Relaxed surfaces of Cu2MgSnSe4 (Pmn21)

Miller indices refer to the conventional cell with roughly a = 8.2 Å, b = 7.0 Å, c = 6.7 Å. A slab's termination, or an adsorbate's site, needn't be the most stable one. Unless it was free, the lattice is the bulk crystal's, which may come from another functional.

A (010) slab (8 Cu, 4 Mg, 16 Se and 4 Sn atoms), relaxed in r2SCAN:
32
Lattice="6.703 0 0 0 8.1687 0 0 0 26.268" pbc="T T F"
Se 0.921 2.035 7.101
Se 0.921 6.133 7.101
Cu 3.097 2.062 7.924
Cu 3.097 6.107 7.924
Se 4.187 0 8.271
Sn 0.092 0 8.389
Se 4.234 4.084 8.391
Mg 0.166 4.084 8.454
Mg 3.425 0 10.749
Se 0.833 0 10.864
Se 0.844 4.084 10.945
Sn 3.421 4.084 10.851
Cu 0.055 2.032 11.931
Cu 0.055 6.136 11.931
Se 4.345 2.034 12.087
Se 4.345 6.135 12.087
Se 0.993 2.051 14.181
Se 0.993 6.118 14.181
Cu 3.406 2.052 14.337
Cu 3.406 6.117 14.337
Se 4.196 0 15.324
Sn 0.069 0 15.417
Se 4.185 4.084 15.404
Mg 0.074 4.084 15.519
Mg 3.517 0 17.814
Se 0.883 0 17.877
Sn 3.443 4.084 17.879
Se 0.835 4.084 17.997
Cu 6.448 2.022 18.344
Cu 6.448 6.147 18.344
Se 4.273 2.049 19.167
Se 4.273 6.12 19.167

A (110) slab (8 Cu, 4 Mg, 16 Se and 4 Sn atoms), relaxed in r2SCAN:
32
Lattice="6.703 0 0 0 10.7733 0 0 0 24.2286" pbc="T T F"
Se 4.131 0.086 7.117
Se 1.001 8.385 7.661
Mg 6.496 10.564 7.928
Cu 3.223 8.986 8.22
Se 4.244 4.031 8.398
Sn 3.453 1.711 8.995
Se 0.854 1.769 9.063
Cu 6.387 3.828 9.211
Se 4.221 7.569 9.806
Sn 0.106 7.653 9.943
Se 1.082 5.319 10.341
Cu 3.549 5.256 10.305
Cu 0.048 0.812 11.132
Se 4.341 0.902 11.288
Mg 3.451 9.262 11.6
Se 0.859 9.355 11.733
Se 4.211 4.515 12.496
Mg 0.099 4.608 12.628
Se 0.99 2.195 12.94
Cu 3.4 2.285 13.097
Cu 0.198 8.614 13.924
Se 4.433 8.551 13.888
Sn 3.457 6.217 14.286
Se 0.87 6.301 14.423
Cu 3.036 10.042 15.017
Se 4.205 1.328 15.165
Sn 0.102 1.386 15.234
Se 0.892 9.84 15.83
Cu 6.575 4.884 16.009
Mg 3.144 3.306 16.301
Se 4.353 5.485 16.568
Se 0.779 3.011 17.112
